Relaxed crystal structures

Ga4As3N (P-43m), relaxed in r2SCAN+rVV10:
{"group": "P-43m", "cell": {"a": 5.356}, "sites": [["Ga", "4e", 0.2225, 0.2225, 0.2225], ["As", "3c", 0, 0.5, 0.5], ["N", "1a", 0, 0, 0]]}

V2GaN (P63/mmc), relaxed in r2SCAN+rVV10:
{"group": "P6_3/mmc", "cell": {"a": 2.866, "c": 12.978}, "sites": [["V", "4f", "1/3", "2/3", 0.5872], ["Ga", "2c", "1/3", "2/3", 0.25], ["N", "2a", 0, 0, 0]]}

Ca7Ga3N2 (Cmmm), relaxed in r2SCAN+rVV10:
{"group": "Cmmm", "cell": {"a": 4.748, "b": 23.952, "c": 4.809}, "sites": [["Ca", "2a", 0, 0, 0], ["Ca", "4i", 0, 0.1997, 0], ["Ca", "4i", 0, 0.3985, 0], ["Ca", "4j", 0, 0.1005, 0.5], ["Ga", "2c", 0.5, 0, 0.5], ["Ga", "4j", 0, 0.2846, 0.5], ["N", "4i", 0, 0.1037, 0]]}

CaGaN (P4/nmm), relaxed in PBEsol:
{"group": "P4/nmm", "origin": 2, "cell": {"a": 3.531, "c": 7.471}, "sites": [["Ca", "2c", 0.25, 0.25, 0.1488], ["Ga", "2c", 0.25, 0.25, 0.5821], ["N", "2c", 0.25, 0.25, 0.8292]]}

Ca7Ga3N2 (Cmmm), relaxed in PBEsol:
{"group": "Cmmm", "cell": {"a": 4.732, "b": 23.875, "c": 4.78}, "sites": [["Ca", "2a", 0, 0, 0], ["Ca", "4i", 0, 0.1995, 0], ["Ca", "4i", 0, 0.3986, 0], ["Ca", "4j", 0, 0.1005, 0.5], ["Ga", "2c", 0.5, 0, 0.5], ["Ga", "4j", 0, 0.285, 0.5], ["N", "4i", 0, 0.1036, 0]]}

Y4Ga2N (I4/mmm), relaxed in r2SCAN+rVV10:
{"group": "I4/mmm", "cell": {"a": 4.627, "c": 15.087}, "sites": [["Y", "4c", 0, 0.5, 0], ["Y", "4e", 0, 0, 0.1707], ["Ga", "4e", 0, 0, 0.3663], ["N", "2a", 0, 0, 0]]}

V3Ga2N (P4132), relaxed in r2SCAN+rVV10:
{"group": "P4_132", "cell": {"a": 6.541}, "sites": [["V", "12d", 0.125, 0.2068, 0.4568], ["Ga", "8c", 0.0689, 0.0689, 0.0689], ["N", "4a", 0.375, 0.375, 0.375]]}

V4Ga2N (I41/amd), relaxed in r2SCAN+rVV10:
{"group": "I4_1/amd", "origin": 2, "cell": {"a": 3.963, "c": 22.418}, "sites": [["V", "8e", 0, 0.25, 0.1206], ["V", "8e", 0, 0.25, 0.7867], ["Ga", "8e", 0, 0.25, 0.2931], ["N", "4a", 0, 0.75, 0.125]]}

Ta4Ga2N (Pbam), relaxed in r2SCAN+rVV10:
{"group": "Pbam", "cell": {"a": 7.187, "b": 9.83, "c": 3.033}, "sites": [["Ta", "4g", 0.1822, 0.08, 0], ["Ta", "4h", 0.1387, 0.8025, 0.5], ["Ga", "4g", 0.0622, 0.3734, 0], ["N", "2b", 0, 0, 0.5]]}
